Relaxed point defects in PbTiO3 (P4mm)

Each is one defect in a periodic cell, named by the atoms that it adds and removes. Nearby atoms may have rearranged, and its site needn't be the most stable one. Unless it was free, the lattice is the bulk crystal's, which may come from another functional.

One Pb vacancy (O48Pb15Ti16), relaxed in r2SCAN:
79
Lattice="-7.6843 -7.6843 0 7.6843 -7.6843 0 0 7.6843 8.9706" pbc="T T T"
O -1.913 -9.597 0.717
O 1.913 -9.597 0.717
O -1.913 -5.771 0.717
O 1.913 -5.771 0.717
O -5.729 -5.729 0.681
O 5.729 -5.729 0.681
O -1.956 -1.956 0.681
O 1.956 -1.956 0.681
Ti -5.775 -5.775 2.41
Ti 5.775 -5.775 2.41
Ti -1.909 -1.909 2.41
Ti 1.909 -1.909 2.41
Ti -1.927 -9.611 2.457
Ti 1.927 -9.611 2.457
Ti -1.927 -5.758 2.457
Ti 1.927 -5.758 2.457
O 0 -9.603 2.931
O -1.919 -7.684 2.931
O 1.919 -7.684 2.931
O -3.848 -5.765 2.909
O 0 -5.766 2.931
O 3.848 -5.765 2.909
O -5.765 -3.848 2.909
O -1.919 -3.837 2.909
O 1.919 -3.837 2.909
O 5.765 -3.848 2.909
O -3.837 -1.919 2.909
O 0 -1.926 2.908
O 3.837 -1.919 2.909
O -1.926 0 2.908
O 1.926 0 2.908
O 0 1.926 2.908
Pb 0 -7.684 4.45
Pb 0 0 4.437
Pb 0 -11.526 4.473
Pb -3.841 -7.684 4.473
Pb 3.841 -7.684 4.473
Pb -3.842 -3.842 4.452
Pb 0 -3.843 4.473
Pb 3.842 -3.842 4.452
O -1.945 -5.739 5.163
O 1.945 -5.739 5.163
O -5.739 -1.945 5.163
O -1.92 -1.92 5.215
O 1.92 -1.92 5.215
O 5.739 -1.945 5.163
O -1.92 1.92 5.215
O 1.92 1.92 5.215
Ti -1.875 -5.809 6.923
Ti 1.875 -5.809 6.923
Ti -5.809 -1.875 6.923
Ti 5.809 -1.875 6.923
Ti -1.931 -1.931 6.968
Ti 1.931 -1.931 6.968
Ti -1.931 1.931 6.968
Ti 1.931 1.931 6.968
O 0 -5.68 7.248
O -5.68 0 7.248
O 5.68 0 7.248
O 0 5.68 7.248
O -1.934 -3.839 7.416
O 1.934 -3.839 7.416
O -3.839 -1.934 7.416
O 0 -1.921 7.426
O 3.839 -1.934 7.416
O -1.921 0 7.426
O 1.921 0 7.426
O -3.839 1.934 7.416
O 0 1.921 7.426
O 3.839 1.934 7.416
O -1.934 3.839 7.416
O 1.934 3.839 7.416
Pb 0 -3.943 8.927
Pb -3.842 -3.842 8.924
Pb 3.842 -3.842 8.924
Pb -3.943 0 8.927
Pb 0 0 8.921
Pb 3.943 0 8.927
Pb 0 3.943 8.927
